Relaxed point defects in SrAl12O19 (P63/mmc)

Each is one defect in a periodic cell, named by the atoms that it adds and removes. Nearby atoms may have rearranged, and its site needn't be the most stable one. Unless it was free, the lattice is the bulk crystal's, which may come from another functional.

One interstitial Cl atom (Al72ClO114Sr6, charge -1), loosely relaxed in r2SCAN:
193
Lattice="8.3579 4.8255 0 0 9.6509 0 0 0 21.923" pbc="T T T"
O 4.513 4.861 0.616
Al 0.073 6.481 0.618
Cl 2.653 8.496 0.614
Al 2.767 11.13 0.607
Al 5.41 6.445 0.658
O 2.758 3.229 1.078
O 1.519 5.52 1.067
O 5.745 8.274 1.094
O 6.958 10.429 1.15
O 4.37 10.484 1.138
O 1.147 0.864 1.156
O 0.015 3.249 1.196
O 7.015 5.621 1.168
O 8.323 13.038 1.158
O 5.715 12.706 1.296
O 4.012 6.827 1.633
Al 4.247 3.933 2.285
Al 1.423 3.999 2.313
Al 7.043 8.874 2.327
Al 6.926 4.004 2.386
Al 8.308 6.494 2.357
Al 4.28 8.628 2.432
Al 1.333 8.909 2.404
Al 5.607 11.246 2.395
Al 2.89 6.42 2.853
O 2.813 9.612 3.148
O 2.857 4.728 3.193
O 5.549 4.824 3.248
O 1.406 7.286 3.221
O 1.359 2.424 3.266
O 0.06 4.81 3.252
O 8.323 4.85 3.332
O 6.966 7.286 3.27
O 5.621 9.623 3.314
O 4.227 12.053 3.277
O 6.963 12.078 3.333
O 4.085 7.391 3.814
Al 2.804 11.25 4.139
Al 0.013 6.421 4.187
Al 5.609 6.425 4.265
Al 0.017 9.64 5.292
Al 5.61 9.62 5.288
Sr 0.03 3.22 5.448
O 2.803 3.063 5.526
Sr 5.567 3.213 5.453
O 1.339 5.71 5.499
O 6.873 5.673 5.504
O 0.052 7.893 5.494
O 1.547 10.497 5.463
O 4.078 10.489 5.471
O 7.13 10.509 5.487
O 4.363 5.615 5.595
O 5.732 7.896 5.592
Sr 2.747 8.122 5.648
Al 2.825 4.804 5.78
Al 0.007 6.437 6.79
Al 5.616 6.436 6.828
Al 2.809 11.255 6.775
O 1.396 2.42 7.729
O 0.023 4.805 7.724
O 2.797 4.823 7.712
O 1.42 7.244 7.75
O 4.168 7.252 7.744
O 0.023 9.648 7.749
O 2.797 9.641 7.743
O 4.212 12.08 7.724
O 6.964 12.076 7.725
O 5.593 4.814 7.769
O 7.004 7.234 7.773
O 5.585 9.656 7.751
Al 0.023 1.614 8.593
Al 1.378 4.001 8.608
Al 4.222 4.005 8.614
Al 2.798 6.464 8.622
Al 1.413 8.846 8.609
Al 6.988 8.843 8.579
Al 4.188 8.851 8.598
Al 5.588 11.272 8.578
Al 6.978 13.665 8.588
O 0.022 3.227 9.785
O 2.797 3.341 9.831
O 1.503 5.575 9.832
O 4.08 5.577 9.836
O 2.79 8.049 9.786
O 0.01 8.157 9.849
O 5.575 8.16 9.847
O 4.28 10.409 9.843
O 6.882 10.403 9.84
O 5.579 12.865 9.783
O 1.306 0.755 9.85
O 7.072 5.575 9.855
Al 2.794 1.617 10.345
Al 0.007 6.438 10.345
Al 5.581 6.439 10.339
Al 0 0.009 10.971
Al 2.787 4.834 10.971
Al 5.576 9.661 10.961
Al 5.571 3.227 11.585
Al 2.783 8.057 11.586
Al 8.355 8.054 11.585
O 1.486 4.09 12.095
O 4.079 4.089 12.095
O 7.056 4.088 12.098
O 2.78 6.337 12.097
O 8.353 6.337 12.098
O 1.294 8.914 12.1
O 4.267 8.917 12.094
O 6.866 8.914 12.093
O 5.568 11.161 12.092
O 2.78 1.625 12.154
O 0 6.446 12.154
O 5.561 6.446 12.152
Al 1.387 0.829 13.337
Al 2.774 3.225 13.339
Al 1.369 5.651 13.338
Al 4.179 5.652 13.337
Al 6.946 5.651 13.336
Al 5.562 8.051 13.333
Al 4.162 10.478 13.333
Al 6.959 10.475 13.337
Al 8.344 12.876 13.339
O 1.399 2.421 14.204
O 4.146 2.419 14.2
O 2.772 4.847 14.202
O 8.347 4.843 14.193
O 5.56 4.868 14.2
O 1.358 7.246 14.208
O 4.185 7.247 14.207
O 6.93 7.245 14.198
O 2.773 9.694 14.205
O 5.556 9.667 14.185
O 8.343 9.692 14.201
O 6.971 12.069 14.2
Al 5.555 3.238 15.126
Al 2.768 8.066 15.091
Al 8.333 8.064 15.126
Sr 2.753 1.662 16.361
O 1.227 3.976 16.415
O 4.264 3.979 16.409
O 6.805 3.98 16.418
Sr 5.573 6.452 16.373
O 2.751 6.62 16.432
O 8.306 6.61 16.418
O 7.05 8.813 16.422
Sr 8.288 11.277 16.382
O 5.558 11.433 16.415
O 1.477 8.818 16.45
O 4.021 8.818 16.452
Al 2.745 4.854 16.578
Al 8.307 4.866 16.626
Al 5.545 9.693 16.648
Al 2.74 8.079 17.622
Al 5.515 3.253 17.716
Al 8.3 8.092 17.716
O 4.061 2.358 18.534
O 2.704 4.854 18.511
O 1.355 2.396 18.599
O 5.507 4.933 18.579
O 8.252 4.892 18.564
O 6.868 7.283 18.616
O 5.563 9.719 18.577
O 8.317 9.76 18.61
O 6.956 12.106 18.621
O 1.423 7.334 18.783
O 4.041 7.334 18.773
O 2.733 9.568 18.802
Al 2.72 3.201 19.452
Al 4.131 5.621 19.518
Al 6.852 5.707 19.545
Al 1.3 0.872 19.554
Al 1.328 5.635 19.551
Al 5.573 8.094 19.569
Al 4.168 10.544 19.577
Al 6.949 10.546 19.554
Al 8.231 12.928 19.564
Al 2.737 8.096 20.199
O 3.96 3.996 20.502
O 1.083 9.004 20.626
O 2.719 1.594 20.684
O 1.432 4.08 20.702
O 2.759 6.268 20.67
O 8.268 6.394 20.742
O 5.517 6.509 20.677
O 4.361 9.003 20.653
O 6.881 8.999 20.726
O 8.331 11.322 20.704
O 6.935 4.164 20.769
O 5.541 11.272 20.763
Al 8.318 8.093 21.325
Al 5.401 3.432 21.472
Al 2.798 4.791 21.863
Al 8.261 4.888 21.92
Al 5.596 9.745 21.918

One interstitial Cl atom (Al72ClO114Sr6, charge +1), loosely relaxed in r2SCAN:
193
Lattice="8.3579 4.8255 0 0 9.6509 0 0 0 21.923" pbc="T T T"
Al 2.798 4.83 0.002
Al 8.238 4.902 0.02
Al 5.58 9.65 0.001
Cl 2.296 8.334 0.221
Al 0.022 6.49 0.633
Al 5.511 6.475 0.605
Al 2.755 11.226 0.633
O 2.762 3.311 1.123
O 4.12 5.48 1.134
O 1.515 5.604 1.129
O 5.678 8.178 1.129
O 4.266 10.372 1.125
O 6.879 10.441 1.119
O 1.188 0.831 1.177
O 0.009 3.259 1.213
O 6.992 5.62 1.156
O 5.547 12.85 1.214
O 8.24 13.044 1.179
O 3.254 7.779 1.4
Al 1.381 4.015 2.387
Al 4.18 3.993 2.385
Al 6.899 4.039 2.41
Al 8.318 6.495 2.411
Al 6.995 8.87 2.383
Al 5.58 11.283 2.386
Al 2.819 6.397 2.522
Al 4.232 8.849 2.521
Al 1.273 8.921 2.562
O 1.402 7.277 3.241
O 2.761 9.635 3.239
O 1.358 2.437 3.283
O 0.013 4.836 3.253
O 2.783 4.789 3.279
O 5.537 4.8 3.295
O 8.265 4.887 3.329
O 6.975 7.291 3.293
O 5.609 9.683 3.267
O 4.183 12.057 3.254
O 6.932 12.095 3.283
O 4.182 7.245 3.395
Al 2.778 1.631 4.203
Al 5.597 6.428 4.24
Al 8.339 11.267 4.202
O 2.794 3.073 5.518
Sr 5.564 3.222 5.456
O 1.281 5.716 5.503
O 4.308 5.693 5.548
O 6.839 5.711 5.533
O 0.012 7.909 5.508
Sr 2.803 8.042 5.53
Sr 8.353 8.059 5.455
O 1.522 10.521 5.508
O 4.058 10.518 5.507
O 7.097 10.534 5.52
O 5.591 7.913 5.55
Al 2.79 4.824 5.673
Al 8.353 4.836 5.657
Al 5.583 9.66 5.7
Al 2.789 1.611 6.798
Al 0.006 6.442 6.798
Al 5.575 6.44 6.818
O 0.005 0.005 7.681
O 1.378 2.427 7.731
O 4.203 2.426 7.731
O 0.005 4.81 7.73
O 2.787 4.829 7.683
O 5.576 4.811 7.745
O 1.418 7.256 7.732
O 4.161 7.258 7.744
O 6.986 7.254 7.747
O 2.791 9.633 7.733
O 5.576 9.66 7.686
O 6.952 12.081 7.732
Al 0.005 1.634 8.594
Al 1.378 4.014 8.593
Al 4.2 4.015 8.595
Al 6.952 4.017 8.595
Al 2.788 6.458 8.602
Al 1.413 8.843 8.597
Al 4.164 8.844 8.606
Al 6.99 8.843 8.599
Al 5.578 11.29 8.598
O 1.294 0.751 9.823
O 0.007 3.225 9.784
O 5.576 3.219 9.784
O 2.79 3.342 9.822
O 1.5 5.578 9.822
O 4.078 5.577 9.824
O 7.073 5.575 9.826
O 2.786 8.051 9.784
O 0.005 8.167 9.823
O 5.574 8.169 9.826
O 4.284 10.402 9.823
O 6.866 10.401 9.823
Al 2.789 1.616 10.33
Al 0.003 6.44 10.33
Al 5.576 6.44 10.329
Al 0.004 0.007 10.961
Al 2.789 4.833 10.96
Al 5.575 9.658 10.962
Al 0.003 3.224 11.588
Al 5.575 3.223 11.589
Al 2.787 8.05 11.586
O 0.003 1.5 12.099
O 2.788 1.615 12.142
O 1.495 4.086 12.095
O 4.083 4.086 12.095
O 7.068 4.085 12.099
O 2.787 6.328 12.097
O 0.002 6.441 12.141
O 5.575 6.44 12.142
O 1.295 8.911 12.1
O 4.278 8.91 12.097
O 6.868 8.91 12.096
O 5.574 11.151 12.095
Al 1.403 0.821 13.327
Al 2.789 3.216 13.329
Al 1.384 5.639 13.328
Al 4.191 5.638 13.329
Al 6.957 5.642 13.329
Al 5.578 8.039 13.328
Al 4.174 10.47 13.328
Al 6.974 10.466 13.329
Al 8.354 12.863 13.327
O 0.004 0.005 14.231
O 1.417 2.409 14.198
O 4.159 2.408 14.199
O 2.787 4.835 14.218
O 0 4.858 14.198
O 5.575 4.857 14.199
O 1.37 7.233 14.198
O 4.204 7.232 14.2
O 6.947 7.232 14.199
O 2.786 9.685 14.198
O 5.571 9.656 14.217
O 6.986 12.056 14.198
Al 0.002 3.225 15.114
Al 5.572 3.223 15.115
Al 2.788 8.05 15.055
Sr 2.79 1.658 16.355
O 0.001 1.766 16.416
O 4.303 3.948 16.422
O 1.268 3.953 16.42
O 6.837 3.953 16.416
Sr 5.608 6.423 16.361
O 2.777 6.585 16.43
O 1.515 8.783 16.431
O 4.051 8.79 16.431
O 7.099 8.788 16.422
Sr 8.322 11.242 16.355
O 5.576 11.413 16.421
Al 2.786 4.823 16.526
Al 8.348 4.84 16.463
Al 5.582 9.663 16.529
Al 2.781 8.052 17.558
Al 0.008 3.231 17.706
Al 5.571 3.216 17.706
O 1.424 2.386 18.63
O 2.79 4.792 18.568
O 0.03 4.89 18.629
O 5.563 4.867 18.614
O 8.325 4.852 18.58
O 6.931 7.237 18.613
O 5.61 9.676 18.569
O 4.145 12.019 18.628
O 7.009 12.061 18.629
O 4.113 7.284 18.747
O 1.509 7.313 18.813
O 2.787 9.524 18.814
Al 1.346 0.859 19.546
Al 2.788 3.177 19.531
Al 4.207 5.561 19.537
Al 6.925 5.661 19.514
Al 5.652 8.063 19.537
Al 7.009 10.484 19.53
Al 8.291 12.893 19.547
Al 1.396 5.59 19.558
Al 4.222 10.487 19.557
Al 2.895 7.987 20.033
O 4.075 4.026 20.745
O 2.843 6.205 20.653
O 5.562 6.447 20.69
O 0.017 6.472 20.715
O 4.41 8.923 20.652
O 6.914 8.946 20.743
O 1.093 9.027 20.662
O 2.768 11.238 20.715
O 1.493 4.064 20.758
O 6.986 4.113 20.763
O 8.294 6.381 20.763
O 5.591 11.162 20.756
Al 5.551 3.21 21.342
Al 0 3.25 21.341

One interstitial Cl atom (Al72ClO114Sr6, atomic moments summing to 0.9 μB), loosely relaxed in r2SCAN:
193
Lattice="8.3579 4.8255 0 0 9.6509 0 0 0 21.923" pbc="T T T"
Al 2.788 4.796 0.009
Al 5.605 9.676 0.008
Cl 2.32 8.325 0.466
Al 0.064 6.507 0.633
Al 2.761 11.18 0.633
Al 5.392 6.546 0.658
O 2.758 3.253 1.131
O 4.193 5.253 1.066
O 1.547 5.586 1.147
O 5.912 8.23 1.065
O 4.302 10.358 1.146
O 6.928 10.473 1.13
O 1.161 0.849 1.151
O 0.072 3.266 1.227
O 6.965 5.637 1.153
O 5.573 12.794 1.227
O 8.212 13.058 1.151
O 3.81 7.459 1.402
Al 4.202 3.949 2.366
Al 1.417 3.996 2.382
Al 6.903 4.044 2.386
Al 8.314 6.488 2.385
Al 7.046 8.874 2.366
Al 5.613 11.263 2.381
Al 1.287 8.915 2.471
Al 2.881 6.392 2.56
Al 4.27 8.796 2.561
O 1.437 7.279 3.191
O 2.779 9.605 3.19
O 1.37 2.415 3.286
O 0.051 4.826 3.264
O 2.821 4.772 3.295
O 5.549 4.791 3.299
O 8.296 4.869 3.318
O 6.99 7.287 3.299
O 5.643 9.659 3.293
O 4.211 12.031 3.264
O 6.958 12.094 3.286
O 4.166 7.253 3.586
Al 0.014 6.44 4.182
Al 2.794 11.256 4.182
Al 5.629 6.409 4.266
Sr 0.017 3.222 5.445
Sr 5.584 12.862 5.446
O 2.808 3.055 5.509
O 1.315 5.715 5.489
O 6.87 5.694 5.532
O 0.047 7.895 5.489
Sr 2.801 8.042 5.549
O 1.551 10.5 5.489
O 4.074 10.493 5.49
O 7.123 10.529 5.509
Al 2.818 4.809 5.624
O 4.352 5.648 5.578
O 5.65 7.897 5.579
Al 0.022 9.646 5.577
Al 5.609 9.644 5.63
Al 0.023 6.431 6.781
Al 5.596 6.428 6.825
Al 2.807 11.253 6.781
O 1.392 2.415 7.718
O 0.018 4.801 7.716
O 2.797 4.82 7.681
O 1.425 7.247 7.727
O 4.172 7.25 7.739
O 0.02 9.647 7.676
O 2.802 9.63 7.727
O 5.588 9.656 7.681
O 4.215 12.071 7.716
O 6.969 12.074 7.719
O 5.594 4.806 7.752
O 7 7.241 7.753
Al 0.02 1.622 8.585
Al 1.39 4.005 8.58
Al 4.21 4.008 8.584
Al 2.797 6.449 8.592
Al 1.422 8.837 8.588
Al 4.178 8.841 8.593
Al 6.999 8.838 8.585
Al 5.591 11.282 8.581
Al 6.97 13.66 8.585
O 0.018 3.221 9.773
O 2.798 3.335 9.814
O 1.504 5.573 9.815
O 4.084 5.573 9.82
O 7.081 5.57 9.825
O 2.791 8.047 9.773
O 0.012 8.162 9.819
O 5.58 8.165 9.82
O 1.303 10.397 9.819
O 4.29 10.399 9.815
O 6.876 10.397 9.814
O 5.584 12.862 9.773
Al 0.009 6.436 10.33
Al 5.582 6.436 10.327
Al 2.796 11.263 10.33
Al 0.006 0.005 10.959
Al 2.791 4.83 10.955
Al 5.578 9.657 10.955
Al 0.003 3.223 11.577
Al 5.575 3.223 11.577
Al 2.786 8.05 11.574
O 0.001 1.503 12.089
O 2.785 1.615 12.141
O 1.491 4.084 12.082
O 4.084 4.084 12.083
O 7.063 4.085 12.089
O 2.784 6.332 12.083
O 0 6.442 12.141
O 5.57 6.443 12.141
O 1.297 8.91 12.092
O 4.273 8.911 12.083
O 6.87 8.909 12.083
O 5.573 11.155 12.082
Al 1.393 0.823 13.33
Al 2.781 3.222 13.328
Al 1.379 5.642 13.326
Al 4.181 5.642 13.326
Al 6.952 5.645 13.33
Al 5.569 8.045 13.326
Al 4.168 10.472 13.326
Al 6.965 10.468 13.328
Al 8.348 12.87 13.33
O 1.408 2.415 14.197
O 4.153 2.413 14.194
O 2.78 4.84 14.185
O 8.353 4.836 14.203
O 5.565 4.86 14.195
O 1.365 7.237 14.2
O 4.191 7.239 14.199
O 6.938 7.239 14.195
O 2.779 9.687 14.2
O 5.563 9.66 14.185
O 8.351 9.685 14.194
O 6.977 12.061 14.197
Al 5.559 3.23 15.12
Al 2.775 8.056 15.074
Al 8.347 8.058 15.12
Sr 2.769 1.663 16.356
O 1.247 3.97 16.429
O 4.271 3.961 16.428
O 6.807 3.969 16.42
Sr 5.578 6.439 16.359
O 2.762 6.595 16.446
O 8.331 6.608 16.42
O 1.487 8.799 16.445
O 4.035 8.799 16.446
O 7.07 8.809 16.428
Sr 8.308 11.259 16.356
O 5.55 11.423 16.429
Al 2.761 4.836 16.627
Al 8.316 4.857 16.58
Al 5.557 9.679 16.628
Al 2.756 8.067 17.593
Al 5.53 3.241 17.715
Al 8.323 8.079 17.715
O 8.255 4.892 18.535
O 1.385 2.412 18.631
O 4.106 2.382 18.623
O 2.749 4.817 18.578
O 5.505 4.904 18.616
O 6.871 7.268 18.615
O 5.568 9.698 18.577
O 8.356 9.741 18.623
O 6.968 12.082 18.631
O 1.455 7.324 18.796
O 4.045 7.323 18.781
O 2.75 9.566 18.795
Al 1.298 0.878 19.534
Al 2.756 3.191 19.537
Al 6.864 5.696 19.529
Al 6.979 10.506 19.537
Al 8.252 12.925 19.534
Al 1.352 5.618 19.577
Al 4.157 5.614 19.564
Al 5.582 8.08 19.564
Al 4.175 10.508 19.577
Al 2.753 8.069 20.138
O 1.056 9.048 20.575
O 2.743 1.597 20.715
O 4.035 4.027 20.711
O 6.949 4.14 20.746
O 2.78 6.239 20.68
O 8.254 6.401 20.745
O 5.506 6.48 20.702
O 4.352 8.961 20.679
O 6.895 8.98 20.71
O 8.353 11.314 20.715
O 1.459 4.074 20.76
O 5.566 11.188 20.759
Al 5.521 3.242 21.359
Al 8.318 8.086 21.359
Al 8.225 4.91 21.917

One O vacancy (Al72O113Sr6, charge +2), loosely relaxed in r2SCAN:
191
Lattice="8.3579 4.8255 0 0 9.6509 0 0 0 21.923" pbc="T T T"
Al -0.001 0.003 0.007
Al 2.788 4.815 0.021
Al 5.574 9.654 0.006
Al 2.787 1.616 0.616
Al 0.006 6.422 0.633
Al 5.568 6.423 0.633
O 1.303 0.753 1.184
O 0.022 3.209 1.232
O 5.553 3.208 1.232
O 2.787 3.333 1.216
O 1.505 5.557 1.208
O 4.07 5.557 1.208
O 7.066 5.567 1.178
O 2.786 8.025 1.198
O 0 8.154 1.17
O 5.574 8.153 1.171
O 4.272 10.404 1.185
O 6.866 10.392 1.177
Al 0.014 1.628 2.398
Al 1.377 4.015 2.42
Al 4.199 4.014 2.419
Al 6.954 4.026 2.388
Al 2.787 6.448 2.397
Al 1.389 8.802 2.356
Al 4.185 8.801 2.356
Al 6.979 8.852 2.388
Al 5.56 11.278 2.398
O 1.407 2.437 3.345
O 4.168 2.437 3.346
O 5.582 4.801 3.289
O 1.412 7.236 3.271
O 4.162 7.235 3.272
O 7.001 7.265 3.269
O 2.787 9.531 3.254
O 8.35 9.627 3.287
O 0.022 9.66 3.315
O 5.551 9.658 3.314
O 6.931 12.09 3.268
O 2.789 4.803 3.44
Al 2.787 11.084 4.062
Al 5.599 6.457 4.166
Al 8.333 11.282 4.166
Al 0.037 0.056 5.479
O 1.581 0.984 5.481
Al 2.785 5.125 5.483
O 1.209 5.734 5.481
O 4.366 5.729 5.481
O 6.873 5.757 5.481
O 0.014 7.944 5.481
O 5.56 7.944 5.481
Sr 2.785 8.087 5.478
Sr 8.221 8.099 5.479
Al 5.538 9.708 5.48
O 3.992 10.636 5.481
O 7.061 10.581 5.481
Sr 5.72 12.918 5.479
Al 5.599 6.457 6.795
Al 8.333 11.282 6.796
Al 2.787 11.084 6.899
O 2.789 4.803 7.521
O 1.407 2.436 7.617
O 4.168 2.436 7.615
O 0.023 9.66 7.647
O 5.551 9.658 7.647
O 5.582 4.801 7.673
O 1.412 7.236 7.69
O 4.162 7.235 7.69
O 7.001 7.265 7.693
O 2.787 9.531 7.707
O 8.35 9.627 7.675
O 6.931 12.09 7.694
Al 1.377 4.014 8.542
Al 4.199 4.013 8.543
Al 0.014 1.628 8.563
Al 6.954 4.026 8.573
Al 2.787 6.448 8.566
Al 1.389 8.802 8.605
Al 4.185 8.802 8.605
Al 6.979 8.852 8.573
Al 5.561 11.278 8.563
O 0.022 3.209 9.729
O 5.553 3.209 9.73
O 2.787 3.333 9.745
O 1.303 0.754 9.777
O 1.505 5.557 9.754
O 4.07 5.557 9.753
O 7.066 5.567 9.784
O 2.787 8.025 9.764
O 0 8.154 9.792
O 5.575 8.153 9.791
O 4.272 10.404 9.777
O 6.867 10.392 9.785
Al 2.787 1.617 10.346
Al 0.007 6.423 10.328
Al 5.568 6.423 10.328
Al 2.788 4.815 10.941
Al 0 0.003 10.955
Al 5.574 9.654 10.955
Al 0.002 3.212 11.574
Al 2.787 8.037 11.598
Al 5.572 12.863 11.574
O 0 1.491 12.072
O 2.787 1.611 12.133
O 1.496 4.072 12.06
O 4.078 4.072 12.061
O 2.787 6.307 12.064
O 0.007 6.427 12.123
O 5.568 6.427 12.124
O 1.293 8.908 12.073
O 4.28 8.907 12.073
O 6.868 8.9 12.069
O 5.574 11.142 12.072
O 7.064 13.725 12.069
Al 2.787 3.197 13.338
Al 1.381 5.633 13.333
Al 4.192 5.633 13.333
Al 6.95 5.633 13.337
Al 0.001 8.024 13.336
Al 5.573 8.024 13.336
Al 1.406 10.461 13.342
Al 4.167 10.461 13.342
Al 6.982 10.459 13.337
O 1.409 2.402 14.194
O 0.003 4.839 14.19
O 2.787 4.821 14.212
O 5.571 4.839 14.19
O 1.381 7.226 14.187
O 4.193 7.226 14.187
O 6.948 7.225 14.192
O -0.001 9.648 14.217
O 5.575 9.648 14.217
O 2.787 9.667 14.195
O 4.165 12.052 14.194
O 6.984 12.05 14.192
Al 0 3.214 15.137
Al 2.787 8.038 15.137
Al 5.574 12.865 15.136
O 0 1.75 16.442
O 1.268 3.947 16.442
O 4.307 3.946 16.442
Al 2.787 4.821 16.443
Sr 0.002 6.429 16.444
Sr 5.573 6.43 16.444
O 2.786 6.575 16.442
O 1.519 8.768 16.442
O 4.055 8.769 16.442
O 7.093 8.771 16.442
Al 0.001 9.647 16.442
Al 5.574 9.647 16.442
Sr 2.788 11.258 16.444
O 5.573 11.401 16.442
O 6.839 13.598 16.442
Al 0 3.214 17.748
Al 2.787 8.038 17.748
Al 5.574 12.865 17.748
O 1.409 2.402 18.69
O 0.003 4.839 18.694
O 2.787 4.821 18.672
O 5.57 4.84 18.694
O 1.381 7.227 18.697
O 4.193 7.227 18.697
O 6.948 7.225 18.692
O -0.001 9.648 18.667
O 5.575 9.648 18.667
O 2.787 9.667 18.689
O 4.165 12.053 18.69
O 6.984 12.05 18.692
Al 2.787 3.197 19.547
Al 6.95 5.634 19.548
Al 0 8.024 19.549
Al 5.573 8.024 19.549
Al 1.406 10.461 19.543
Al 4.167 10.461 19.543
Al 6.982 10.459 19.547
Al 1.381 5.634 19.552
Al 4.193 5.633 19.552
O 0 1.492 20.813
O 2.787 1.611 20.751
O 1.497 4.072 20.824
O 4.078 4.072 20.824
O 2.787 6.307 20.82
O 0.007 6.428 20.761
O 5.568 6.427 20.761
O 1.293 8.908 20.811
O 4.28 8.908 20.811
O 6.868 8.9 20.815
O 5.574 11.142 20.813
O 7.064 13.726 20.816
Al 0.002 3.213 21.311
Al 2.787 8.038 21.287
Al 5.572 12.863 21.311

One O vacancy (Al72O113Sr6), loosely relaxed in r2SCAN:
191
Lattice="8.3579 4.8255 0 0 9.6509 0 0 0 21.923" pbc="T T T"
Al 2.786 4.826 0
Al 5.572 9.651 0
Al 2.797 1.615 0.607
Al 0 6.42 0.606
Al 5.56 6.441 0.606
O 1.308 0.756 1.079
O 2.789 3.332 1.141
O 1.491 5.567 1.142
O 4.076 5.576 1.141
O 7.049 5.581 1.079
O 0 8.14 1.079
O 5.567 8.158 1.141
O 4.282 10.401 1.142
O 6.866 10.394 1.141
O 5.568 3.216 1.185
O 2.788 8.041 1.185
O 8.357 8.046 1.185
Al 0 1.547 2.388
Al 1.374 3.993 2.375
Al 4.209 4.019 2.375
Al 7.018 4.052 2.388
Al 2.771 6.462 2.374
Al 4.147 8.845 2.374
Al 6.982 8.821 2.375
Al 1.339 8.878 2.388
Al 5.587 11.289 2.375
O 1.366 2.398 3.249
O 5.596 4.809 3.248
O 6.991 7.225 3.248
O 1.395 7.268 3.249
O 2.761 9.634 3.249
O 6.964 12.095 3.249
O 4.207 2.429 3.257
O 0 4.793 3.257
O 2.785 4.824 3.284
O 4.15 7.255 3.256
O 5.572 9.652 3.284
Al 2.78 1.605 4.177
Al 0 6.441 4.177
Al 5.577 6.431 4.177
Al 2.785 4.825 5.425
Al 5.572 9.651 5.425
O 2.771 3.066 5.478
Sr 0 3.198 5.458
Sr 5.588 3.226 5.457
O 1.271 5.719 5.478
O 4.317 5.69 5.478
O 6.865 5.687 5.513
O 0.001 7.928 5.514
O 5.588 7.893 5.478
Sr 2.768 8.053 5.459
O 1.493 10.512 5.513
O 4.04 10.516 5.478
O 7.087 10.544 5.478
Al 0 0 5.843
Al 2.791 1.611 6.788
Al 0 6.429 6.787
Al 5.568 6.436 6.787
O 0 0 7.722
O 1.372 2.416 7.727
O 4.202 2.426 7.71
O 0 4.799 7.71
O 2.786 4.826 7.685
O 5.579 4.805 7.726
O 6.986 7.242 7.726
O 1.407 7.255 7.727
O 4.156 7.251 7.71
O 2.779 9.631 7.727
O 5.573 9.651 7.685
O 6.951 12.08 7.726
Al 0 1.646 8.625
Al 1.384 4.017 8.574
Al 4.188 4.015 8.575
Al 6.932 4.002 8.625
Al 2.787 6.444 8.574
Al 1.425 8.828 8.625
Al 4.171 8.841 8.575
Al 6.975 8.842 8.575
Al 5.571 11.27 8.574
O 1.29 0.745 9.834
O 0 3.217 9.782
O 5.571 3.217 9.782
O 2.788 3.332 9.821
O 1.492 5.571 9.821
O 4.079 5.574 9.821
O 7.068 5.57 9.834
O 2.786 8.042 9.782
O 0 8.161 9.834
O 5.57 8.157 9.821
O 4.28 10.4 9.821
O 6.866 10.396 9.821
Al 2.789 1.61 10.342
Al 0 6.43 10.342
Al 5.569 6.436 10.342
Al 0 0 10.983
Al 2.786 4.826 10.962
Al 5.572 9.651 10.962
Al 0 3.218 11.597
Al 5.57 3.216 11.597
Al 2.787 8.042 11.597
O 0 1.495 12.108
O 1.494 4.079 12.101
O 4.078 4.08 12.101
O 7.063 4.078 12.108
O 2.785 6.318 12.101
O 1.294 8.903 12.108
O 4.279 8.905 12.101
O 6.864 8.904 12.101
O 5.572 11.143 12.101
O 2.787 1.609 12.151
O 0 6.433 12.151
O 5.571 6.434 12.151
Al 2.786 3.204 13.347
Al 1.381 5.636 13.347
Al 4.19 5.637 13.347
Al 5.571 8.029 13.347
Al 4.168 10.462 13.347
Al 6.976 10.461 13.347
Al 1.406 0.812 13.352
Al 6.952 5.637 13.352
Al -0.001 8.027 13.352
O 0 0 14.241
O 1.413 2.403 14.211
O 4.161 2.403 14.207
O 0 4.845 14.207
O 2.786 4.826 14.237
O 5.57 4.847 14.21
O 1.374 7.226 14.21
O 4.196 7.228 14.207
O 6.944 7.228 14.21
O 2.787 9.673 14.21
O 5.572 9.651 14.237
O 6.983 12.051 14.211
Al -0.001 3.217 15.142
Al 5.571 3.217 15.142
Al 2.786 8.042 15.142
Sr 2.789 1.61 16.442
O 4.303 3.947 16.439
O 6.837 3.949 16.439
O 1.266 3.951 16.439
Sr 0 6.431 16.442
Sr 5.57 6.435 16.442
O 2.787 6.579 16.439
O 8.357 6.581 16.439
O 1.52 8.773 16.439
O 4.054 8.773 16.439
O 7.091 8.776 16.439
O 5.569 11.405 16.439
Al 0 0 16.469
Al 2.786 4.826 16.464
Al 5.572 9.651 16.464
Al 0 3.217 17.742
Al 5.572 3.217 17.742
Al 2.785 8.043 17.742
O 0 0 18.618
O 2.786 4.826 18.638
O 5.571 9.651 18.638
O 1.418 2.402 18.662
O 4.163 2.404 18.668
O 0 4.844 18.668
O 5.568 4.852 18.661
O 1.371 7.222 18.662
O 4.194 7.229 18.668
O 6.94 7.228 18.661
O 2.789 9.678 18.662
O 6.986 12.047 18.662
Al 1.406 0.812 19.527
Al 2.789 3.201 19.537
Al 1.377 5.635 19.537
Al 4.191 5.641 19.536
Al 6.952 5.637 19.526
Al -0.001 8.027 19.527
Al 5.569 8.027 19.536
Al 4.166 10.466 19.537
Al 6.98 10.461 19.537
O 2.796 1.615 20.718
O 0 6.422 20.718
O 5.561 6.44 20.717
O -0.001 1.494 20.752
O 1.494 4.075 20.78
O 4.082 4.084 20.78
O 7.064 4.079 20.752
O 2.781 6.319 20.78
O 1.293 8.905 20.752
O 4.276 8.908 20.78
O 6.862 8.9 20.78
O 5.576 11.145 20.78
Al -0.001 3.21 21.299
Al 5.578 3.221 21.299
Al 2.779 8.047 21.299
Al 0 0 21.897
